Relaxed structures from a DFT study of interstitial Si in Rh2Si (Pnma)

They can include metastable forms and reference structures, such as a clean host or a free molecule. Learned potentials proposed many of the starting structures, and made any amorphous part.

A periodic cell (Rh64Si33), relaxed in r2SCAN:
97
Lattice="-10.9202 0 0 -5.4601 -7.8453 -7.3621 5.4601 -7.8453 7.3621" pbc="T T T"
Rh -8.097 -8.828 -5.973
Rh -13.532 -8.846 -5.854
Rh -10.783 -8.812 -5.089
Rh -5.34 -8.814 -5.117
Si -12.14 -6.891 -4.476
Si -6.659 -6.808 -4.459
Si -6.659 -10.787 -4.428
Si -12.189 -10.787 -4.313
Rh -9.039 -10.787 -4.234
Rh -3.589 -6.895 -4.201
Rh -9.006 -6.842 -4.213
Rh -3.646 -10.787 -4.134
Rh -7.315 -8.819 -3.193
Rh -12.708 -4.914 -3.208
Rh -12.805 -8.813 -3.117
Rh -7.272 -4.804 -3.107
Si -9.679 -8.82 -2.936
Si -4.261 -8.823 -2.881
Si -4.109 -4.998 -2.942
Si -9.671 -4.927 -2.867
Rh -11.032 -10.787 -2.254
Rh -11.044 -6.87 -2.258
Rh -5.606 -6.878 -2.257
Rh -5.62 -10.787 -2.182
Rh -11.081 -2.942 -2.137
Rh -8.323 -10.787 -1.518
Rh -8.338 -6.887 -1.468
Si -6.166 -2.942 -1.502
Rh -2.883 -2.941 -1.517
Rh -2.881 -10.787 -1.409
Rh -2.905 -6.783 -1.436
Rh -8.446 -2.942 -1.318
Si -6.933 -12.76 -0.822
Si -1.516 -12.76 -0.775
Si -6.933 -8.814 -0.822
Si -1.516 -8.814 -0.775
Si -1.512 -4.881 -0.811
Si -1.512 -1.002 -0.811
Si -7.183 -5.003 -0.668
Si -7.183 -0.88 -0.668
Rh -10.046 -12.755 -0.563
Rh -10.046 -8.818 -0.563
Rh -4.739 -4.812 -0.621
Rh -4.739 -1.072 -0.621
Rh -4.574 -12.773 -0.504
Rh -4.575 -8.801 -0.505
Rh -10.07 -4.928 -0.481
Rh -10.07 -0.956 -0.482
Rh -0.789 -10.787 0.419
Rh -6.281 -14.757 0.495
Rh -0.908 -14.705 0.497
Rh -6.421 -10.787 0.546
Rh -0.908 -6.868 0.497
Rh -6.281 -6.817 0.496
Rh -0.916 -2.942 0.538
Si -9.336 -10.787 0.63
Rh -6.333 -2.941 0.716
Si -3.913 -2.942 0.745
Si -3.948 -14.77 0.765
Si -9.47 -14.717 0.785
Si -4.019 -10.787 0.79
Si -9.47 -6.857 0.786
Si -3.948 -6.804 0.765
Si -9.512 -2.941 0.884
Rh -8.01 -12.914 1.353
Rh -2.56 -12.705 1.441
Rh -2.56 -8.869 1.441
Rh -8.01 -8.661 1.353
Rh -2.636 -4.9 1.389
Rh -8.072 -4.882 1.508
Rh -5.279 -12.821 2.194
Rh 0.195 -12.788 2.173
Rh -5.279 -8.753 2.194
Rh 0.194 -8.784 2.173
Rh 0.12 -4.915 2.246
Rh -5.323 -4.916 2.273
Si -1.481 -10.787 2.592
Rh -8.499 -10.787 2.769
Si -1.199 -6.92 2.903
Si -6.679 -6.838 2.886
Si -6.225 -10.787 2.972
Rh -3.546 -6.886 3.15
Rh -3.724 -10.787 3.217
Rh 1.872 -6.833 3.162
Rh 0.303 -10.786 4.014
Rh -7.247 -8.815 4.154
Rh -7.344 -4.915 4.245
Rh -1.856 -4.909 4.169
Rh -1.812 -8.924 4.255
Si 1.352 -8.73 4.42
Si -4.219 -4.909 4.426
Si -4.212 -8.801 4.495
Si 1.2 -4.905 4.481
Rh -5.584 -6.858 5.104
Rh -0.146 -6.851 5.105
Rh 2.555 -6.946 5.926
Rh -2.878 -6.841 5.894

A periodic cell (Rh64Si33), relaxed in r2SCAN:
97
Lattice="-10.9202 0 0 -5.4601 -7.8453 -7.3621 5.4601 -7.8453 7.3621" pbc="T T T"
Rh -8.061 -8.853 -5.902
Rh -13.499 -8.783 -5.914
Rh -10.781 -8.813 -5.099
Rh -5.321 -8.816 -5.107
Si -6.672 -6.899 -4.457
Si -12.171 -6.807 -4.493
Si -12.125 -10.787 -4.414
Si -6.698 -10.787 -4.415
Rh -9.074 -10.787 -4.166
Rh -3.572 -10.787 -4.217
Rh -9.015 -6.887 -4.175
Rh -3.599 -6.828 -4.225
Rh -12.797 -4.71 -3.334
Rh -12.772 -8.777 -3.173
Rh -7.337 -8.842 -3.151
Rh -7.252 -4.91 -3.139
Si -9.712 -8.813 -2.89
Si -4.213 -8.811 -2.938
Si -4.27 -4.939 -2.852
Si -9.592 -4.917 -2.839
Rh -11.085 -6.753 -2.3
Rh -11.078 -10.787 -2.244
Rh -5.573 -10.787 -2.242
Rh -5.59 -6.895 -2.238
Rh -5.685 -2.941 -2.051
Rh -11.072 -2.942 -1.988
Rh -2.85 -10.787 -1.526
Rh -2.862 -6.756 -1.522
Rh -8.343 -10.787 -1.378
Rh -8.33 -6.882 -1.388
Rh -8.344 -2.942 -1.412
Rh -2.918 -2.942 -1.416
Si -1.513 -4.85 -0.854
Si -1.514 -1.034 -0.854
Si -1.614 -12.787 -0.788
Si -6.839 -12.743 -0.846
Si -6.84 -8.831 -0.845
Si -1.613 -8.787 -0.788
Si -6.976 -4.915 -0.744
Si -6.975 -0.969 -0.744
Rh -10.186 -12.782 -0.573
Rh -10.185 -8.792 -0.573
Rh -4.469 -12.776 -0.545
Rh -4.47 -8.798 -0.544
Rh -10.052 -4.899 -0.474
Rh -4.603 -4.89 -0.482
Rh -10.053 -0.985 -0.475
Rh -4.601 -0.994 -0.482
Rh -0.952 -14.764 0.473
Rh -6.249 -14.706 0.504
Rh -6.149 -10.787 0.478
Rh -0.98 -10.787 0.511
Rh -6.25 -6.869 0.505
Rh -0.951 -6.81 0.473
Rh -6.351 -2.942 0.588
Rh -0.888 -2.942 0.604
Si -9.592 -10.787 0.68
Si -3.765 -10.787 0.742
Si -9.526 -14.739 0.782
Si -3.873 -14.742 0.766
Si -9.524 -6.837 0.781
Si -3.874 -6.831 0.766
Si -9.413 -2.942 0.801
Si -3.977 -2.942 0.826
Rh -8.072 -12.808 1.228
Rh -8.072 -8.77 1.231
Rh -8.039 -4.945 1.449
Rh -2.565 -12.799 1.468
Rh -2.565 -8.774 1.468
Rh -2.601 -4.876 1.46
Rh -5.206 -12.829 2.228
Rh 0.095 -12.847 2.16
Si -7.618 -10.791 2.2
Rh -5.205 -8.743 2.228
Rh 0.095 -8.728 2.16
Rh -5.321 -4.916 2.263
Rh 0.139 -4.912 2.255
Si -6.712 -6.921 2.87
Si -1.212 -6.83 2.905
Si -1.016 -10.787 2.95
Rh 1.861 -6.901 3.137
Si -5.645 -10.785 3.194
Rh -3.394 -10.787 3.181
Rh -3.555 -6.841 3.188
Rh 1.427 -10.787 3.27
Rh -7.337 -9.02 4.028
Rh -1.792 -8.819 4.224
Rh -7.312 -4.951 4.189
Rh -1.877 -4.887 4.211
Si 1.247 -4.918 4.424
Si -4.131 -8.811 4.523
Si 1.19 -8.79 4.509
Si -4.253 -4.915 4.472
Rh -5.625 -6.976 5.062
Rh -0.13 -6.834 5.124
Rh 2.598 -6.973 5.839
Rh -2.871 -6.847 5.974

A periodic cell (Rh64Si33), relaxed in r2SCAN:
97
Lattice="-10.9202 0 0 -5.4601 -7.8453 -7.3621 5.4601 -7.8453 7.3621" pbc="T T T"
Rh -13.52 -8.853 -5.984
Rh -8.068 -8.727 -5.849
Rh -5.34 -8.866 -5.133
Rh -10.765 -8.724 -5.071
Si -12.138 -10.785 -4.481
Si -12.259 -6.889 -4.533
Si -6.66 -6.91 -4.52
Si -6.716 -10.782 -4.433
Rh -3.593 -10.813 -4.221
Rh -9.078 -10.749 -4.198
Rh -3.677 -6.881 -4.233
Rh -9.053 -6.681 -4.037
Rh -6.897 -4.913 -3.279
Rh -12.835 -8.859 -3.197
Rh -12.996 -4.913 -3.19
Si -10.745 -4.913 -3.202
Rh -7.331 -8.799 -3.146
Si -4.455 -4.913 -2.96
Si -4.257 -8.87 -2.915
Si -9.679 -8.779 -2.878
Rh -11.07 -10.785 -2.272
Rh -5.609 -10.787 -2.264
Rh -11.185 -6.956 -2.237
Rh -5.565 -6.973 -2.169
Si -8.772 -4.914 -2.208
Rh -11.185 -2.87 -2.237
Rh -5.565 -2.854 -2.169
Rh -8.351 -10.755 -1.458
Rh -2.869 -10.825 -1.469
Rh -2.906 -6.926 -1.478
Rh -2.906 -2.9 -1.477
Rh -8.319 -6.934 -1.238
Rh -8.318 -2.895 -1.238
Si -6.978 -12.758 -0.81
Si -1.492 -12.759 -0.836
Si -6.865 -8.865 -0.791
Si -1.597 -8.869 -0.775
Si -1.705 -4.913 -0.752
Si -6.865 -0.962 -0.79
Si -1.597 -0.957 -0.775
Si -6.797 -4.913 -0.689
Rh -10.039 -12.759 -0.597
Rh -4.582 -12.758 -0.613
Rh -4.518 -8.89 -0.482
Rh -10.142 -8.832 -0.514
Rh -10.242 -4.913 -0.487
Rh -4.49 -4.913 -0.52
Rh -10.141 -0.994 -0.514
Rh -4.519 -0.936 -0.482
Rh -6.338 -14.715 0.466
Rh -0.868 -14.706 0.473
Rh -6.338 -10.802 0.466
Rh -0.869 -10.811 0.473
Rh -1.001 -6.902 0.536
Rh -1.001 -2.924 0.536
Rh -6.205 -6.908 0.563
Rh -6.204 -2.918 0.564
Si -9.414 -14.732 0.735
Si -9.415 -10.785 0.735
Si -3.957 -14.667 0.845
Si -3.957 -10.85 0.845
Si -9.552 -6.87 0.837
Si -3.857 -6.913 0.779
Si -9.552 -2.957 0.836
Si -3.856 -2.913 0.779
Rh -8.046 -12.758 1.404
Rh -2.552 -12.759 1.406
Rh -8.06 -8.819 1.379
Rh -8.047 -4.913 1.368
Rh -2.608 -8.945 1.514
Rh -2.62 -4.913 1.517
Rh -5.317 -12.758 1.98
Rh 0.215 -12.758 2.041
Rh 0.12 -8.806 2.229
Rh -5.312 -4.913 2.236
Rh 0.103 -4.913 2.232
Rh -5.305 -8.948 2.291
Si -6.798 -10.783 2.829
Si -1.2 -10.761 2.843
Si -6.678 -6.887 2.881
Si -1.256 -6.889 2.929
Rh 1.783 -10.79 3.129
Rh 1.867 -6.859 3.142
Rh -3.618 -6.923 3.164
Rh -3.593 -10.992 3.325
Rh -1.871 -8.873 4.216
Rh -7.375 -8.812 4.165
Rh -7.317 -4.913 4.156
Rh -1.897 -4.913 4.208
Si 1.202 -8.802 4.448
Si -4.264 -4.913 4.405
Si 1.227 -4.913 4.405
Si -4.218 -8.893 4.484
Rh -5.61 -6.887 5.09
Rh -0.149 -6.884 5.098
Rh -2.891 -6.917 5.904
Rh 2.591 -6.847 5.893

A periodic cell (Rh64Si33), relaxed in r2SCAN:
97
Lattice="-10.9202 0 0 -5.4601 -7.8453 -7.3621 5.4601 -7.8453 7.3621" pbc="T T T"
Rh -13.546 -8.727 -5.853
Rh -7.925 -8.742 -5.922
Rh -5.285 -8.774 -5.162
Rh -10.793 -8.769 -4.923
Si -12.245 -6.836 -4.475
Si -6.594 -6.831 -4.46
Si -12.315 -10.787 -4.373
Si -6.485 -10.787 -4.437
Rh -8.868 -10.787 -4.174
Rh -3.702 -10.787 -4.205
Rh -8.971 -6.868 -4.199
Rh -3.672 -6.81 -4.166
Rh -12.773 -4.898 -3.219
Rh -7.323 -4.889 -3.212
Rh -12.906 -8.792 -3.12
Rh -7.189 -8.798 -3.15
Si -9.697 -4.915 -2.95
Si -4.334 -8.786 -2.905
Si -9.559 -8.831 -2.849
Si -4.232 -4.85 -2.838
Rh -11.063 -10.787 -2.317
Rh -11.051 -6.881 -2.306
Rh -11.064 -2.941 -2.282
Rh -5.639 -2.942 -2.278
Rh -5.57 -10.786 -2.168
Rh -5.583 -6.755 -2.171
Rh -2.872 -2.942 -1.702
Rh -8.406 -2.941 -1.644
Rh -8.294 -10.787 -1.453
Rh -8.311 -6.894 -1.456
Rh -2.879 -10.787 -1.449
Rh -2.886 -6.752 -1.393
Si -1.392 -4.917 -0.855
Si -1.391 -0.965 -0.856
Si -6.935 -12.763 -0.756
Si -1.512 -12.76 -0.804
Si -6.935 -8.811 -0.756
Si -1.512 -8.813 -0.804
Si -6.992 -4.939 -0.842
Si -6.991 -0.944 -0.842
Rh -9.973 -4.91 -0.556
Rh -9.973 -0.973 -0.556
Rh -4.573 -12.796 -0.521
Rh -10.057 -12.732 -0.543
Rh -10.057 -8.842 -0.543
Rh -4.573 -8.777 -0.52
Rh -4.599 -4.708 -0.359
Rh -4.598 -1.175 -0.359
Rh -6.756 -2.941 0.397
Rh -6.321 -14.746 0.532
Rh -0.814 -14.686 0.48
Rh -6.294 -10.787 0.523
Rh -0.874 -10.787 0.472
Rh -0.814 -6.888 0.481
Rh -6.321 -6.828 0.531
Si -2.907 -2.939 0.48
Rh -0.656 -2.941 0.485
Si -9.417 -10.787 0.721
Si -3.927 -10.787 0.72
Si -9.198 -2.941 0.718
Si -3.973 -14.766 0.799
Si -9.392 -14.675 0.763
Si -9.392 -6.899 0.762
Si -3.974 -6.807 0.8
Rh -8.042 -12.758 1.414
Rh -2.581 -12.761 1.404
Rh -8.042 -8.816 1.414
Rh -2.581 -8.813 1.405
Rh -2.466 -4.985 1.439
Rh -8.086 -5.001 1.508
Si -4.882 -2.945 1.47
Rh -5.3 -12.791 2.219
Rh 0.139 -12.721 2.209
Rh 0.139 -8.854 2.208
Rh -5.3 -8.783 2.22
Rh 0.175 -4.953 2.199
Rh -5.333 -4.964 2.44
Si -1.238 -10.787 2.841
Si -6.673 -10.787 2.867
Si -6.788 -6.893 2.887
Si -1.132 -6.898 2.902
Rh -3.612 -10.787 3.079
Rh 1.851 -10.787 3.065
Rh -3.508 -6.861 3.164
Rh 1.786 -6.919 3.195
Rh -7.314 -8.831 4.143
Rh -1.862 -8.84 4.15
Rh -7.447 -4.937 4.241
Rh -1.728 -4.931 4.213
Si -4.236 -8.814 4.412
Si 1.226 -8.879 4.523
Si -4.098 -4.898 4.514
Si 1.125 -4.942 4.456
Rh -5.591 -6.847 5.055
Rh -0.123 -6.974 5.191
Rh -2.85 -6.834 5.906
Rh 2.574 -6.976 5.969
